Relaxed point defects in Ag2SiCdTe2Se2 (C2)

Each is one defect in a periodic cell, named by the atoms that it adds and removes. Nearby atoms may have rearranged, and its site needn't be the most stable one. Unless it was free, the lattice is the bulk crystal's, which may come from another functional.

One Ag vacancy (Ag15Cd8Se16Si8Te16), relaxed in r2SCAN+rVV10:
63
Lattice="-8.9061 0 -8.8665 22.2652 -11.6152 22.1662 4.6196 0 21.9985" pbc="T T T"
Ag -4.484 -0.007 -4.108
Cd -2.314 -2.613 -2.243
Se -4.625 -1.387 -1.826
Se -4.398 -1.17 1.936
Ag -2.185 -2.59 2.175
Cd 2.227 -2.7 2.34
Se 0.028 -1.17 2.414
Si 4.418 -5.704 4.428
Te 2.515 -4.098 4.727
Se 0.255 -1.387 6.176
Te 2.021 -4.098 8.489
Ag 0.115 -0.007 8.458
Ag 4.318 -5.591 8.786
Si 8.895 -5.717 8.897
Te 6.809 -4.302 8.878
Se 8.909 -6.933 10.851
Cd 2.309 -2.7 10.876
Ag 11.093 -8.376 11.055
Se 0.138 -1.132 11.207
Si 4.547 -5.717 13.186
Te 2.492 -4.252 13.206
Te 6.633 -4.302 13.204
Ag 9.125 -5.591 13.296
Se 0.111 -1.132 15.141
Se 13.373 -6.983 15.221
Ag 2.297 -2.553 15.382
Cd 11.174 -8.475 15.474
Ag 15.588 -8.36 15.523
Cd 6.85 -2.613 15.459
Se 8.976 -6.983 15.728
Se 4.578 -1.22 15.688
Te 15.478 -10.123 17.648
Si 9.025 -5.704 17.655
Te 6.911 -4.315 17.701
Se 4.578 -1.22 19.526
Se 9.043 -6.969 19.59
Ag 6.858 -2.553 19.833
Cd 15.627 -8.465 19.908
Ag 11.255 -8.376 19.894
Se 13.439 -6.933 20.098
Ag 9.031 -5.696 22.04
Te 6.663 -4.252 22.008
Si 17.844 -11.597 22.127
Te 19.892 -10.117 22.068
Te 15.777 -10.123 22.168
Se 13.438 -6.992 23.971
Cd 11.222 -8.455 24.243
Ag 15.667 -8.36 24.292
Se 9.019 -6.969 24.491
Te 15.537 -10.088 26.44
Te 11.151 -4.315 26.38
Ag 13.484 -5.781 26.474
Si 22.316 -11.597 26.555
Ag 17.891 -11.541 26.562
Te 20.269 -10.117 26.613
Cd 15.746 -8.455 28.705
Se 13.53 -6.992 28.976
Si 17.937 -11.569 30.907
Te 15.85 -10.152 30.939
Te 20.024 -10.152 30.875
Si 22.39 -11.57 35.34
Ag 17.983 -11.541 35.252
Te 20.337 -10.088 35.374
